Relaxed structures: Zn0.375Cd0.625Se/Hg0.5Zn0.3125Cd0.0625Mg0.125S on Zn0.625Cd0.375Se(001)

Each layer is strained to the substrate's lattice, and an alloy is one quasirandom cell.

Bulk Hg0.5Zn0.3125Cd0.0625Mg0.125S, strained in its (001) plane (1 Cd, 8 Hg, 2 Mg, 16 S and 5 Zn atoms), relaxed in r2SCAN+rVV10:
32
Lattice="8.235 0 0 0 8.235 0 0 0 11.0307" pbc="T T T"
Hg 4.137 8.138 0.643
Mg 4.112 4.169 0.685
Hg 8.184 4.186 0.663
Hg 8.213 8.153 0.657
S 2.102 4.125 2.028
S 6.084 4.269 2.134
S 2.056 8.23 2.125
S 6.176 8.095 2.224
Hg 6.139 2.091 3.525
Zn 6.149 6.148 3.54
Hg 2.1 2.095 3.558
Hg 2.109 6.143 3.586
S 8.106 6.034 4.828
S 8.233 2.185 5
S 4.258 6.179 4.954
S 4.115 2.063 5.117
Zn 4.141 4.167 6.227
Zn 8.214 4.166 6.225
Hg 0.004 8.17 6.24
Zn 4.138 8.192 6.229
S 6.176 4.19 7.437
S 2.063 4.273 7.414
S 2.206 8.106 7.554
S 6.038 8.184 7.559
Hg 2.115 2.122 8.835
Cd 6.148 2.105 8.856
Zn 2.091 6.148 8.851
Mg 6.131 6.157 8.883
S 0.066 6.174 10.061
S 4.042 6.065 10.177
S 8.232 2.053 10.278
S 4.151 2.124 10.399

A superlattice of the two layers (16 Cd, 14 Hg, 3 Mg, 24 S, 24 Se and 15 Zn atoms), relaxed in r2SCAN:
96
Lattice="8.235 0 0 0 8.235 0 0 0 34.8416" pbc="T T T"
Zn 8.198 0.03 0.826
Cd 4.149 0.036 0.914
Cd 4.153 4.1 0.895
Cd 8.197 4.089 0.876
Se 1.924 0.096 2.312
Se 6.313 0.125 2.388
Se 2.051 4.013 2.458
Se 6.181 4.013 2.54
Zn 2.014 2.007 3.858
Zn 6.216 2.02 3.931
Cd 2.007 6.221 3.861
Cd 6.227 6.237 3.907
Se 4.099 1.924 5.205
Se 0.017 2.044 5.339
Se 4.103 6.269 5.413
Se 0.015 6.157 5.546
Zn 0.011 0.031 6.778
Zn 4.104 0.033 6.769
Zn 0.018 4.047 6.794
Cd 4.118 4.038 6.789
Se 2.058 0.015 8.127
Se 6.176 0.015 8.106
Se 1.946 4.107 8.269
Se 6.303 4.105 8.254
Cd 1.999 2.008 9.818
Cd 6.237 2.005 9.807
Cd 2.001 6.232 9.819
Cd 6.234 6.233 9.806
Se 4.12 2.05 11.325
Se 4.119 6.174 11.37
Se 8.233 1.928 11.499
Se 8.233 6.319 11.541
Zn 0.006 0.036 13.034
Cd 4.105 0.021 12.967
Cd 0.001 4.102 12.957
Cd 4.103 4.085 12.955
Se 1.967 0.108 14.501
Se 6.26 0.102 14.472
Se 2.055 4.005 14.584
Se 6.166 4.012 14.559
Zn 2.031 2.034 16.028
Zn 6.165 2.032 15.976
Cd 2.056 6.199 16.013
Cd 6.175 6.202 15.987
Se 8.195 2.04 17.37
Se 4.124 2.09 17.364
Se 4.125 6.117 17.596
Se 8.222 6.189 17.586
Mg 4.137 4.045 19.043
Hg 4.15 0.059 19.067
Hg 8.172 0.068 19.149
Hg 8.142 4.046 19.11
S 2.123 4.051 20.393
S 2.062 0.057 20.543
S 6.049 4.207 20.563
S 6.145 8.149 20.684
Hg 2.12 6.126 21.871
Zn 6.143 6.144 21.911
Hg 2.113 2.113 22.037
Hg 6.138 2.099 22.039
S 8.123 6.033 23.174
S 4.244 6.177 23.314
S 0.012 2.181 23.454
S 4.109 2.06 23.583
Zn 4.143 4.198 24.615
Zn 8.214 4.197 24.61
Hg 0.013 8.127 24.641
Zn 4.139 8.157 24.63
S 6.178 4.203 25.814
S 2.069 4.287 25.788
S 2.216 8.109 25.957
S 6.042 8.175 25.958
Hg 2.135 2.149 27.209
Cd 6.138 2.116 27.233
Zn 2.125 6.144 27.223
Mg 6.147 6.146 27.264
S 0.087 6.159 28.394
S 0.003 2.071 28.633
S 4.063 6.016 28.553
S 4.154 2.152 28.802
Hg 8.21 4.199 30.04
Hg 4.13 8.12 29.98
Hg 8.229 8.144 29.984
Mg 4.115 4.174 30.162
S 2.08 4.185 31.482
S 6.192 8.062 31.527
S 2.057 8.185 31.457
S 6.143 4.315 31.552
Hg 6.194 2.056 32.766
Hg 2.026 2.056 32.851
Zn 6.198 6.209 32.957
Hg 2.029 6.204 33.064
S 4.132 2.067 34.272
S 4.274 6.189 34.303
S 8.208 1.954 34.353
S 8.08 6.282 34.39
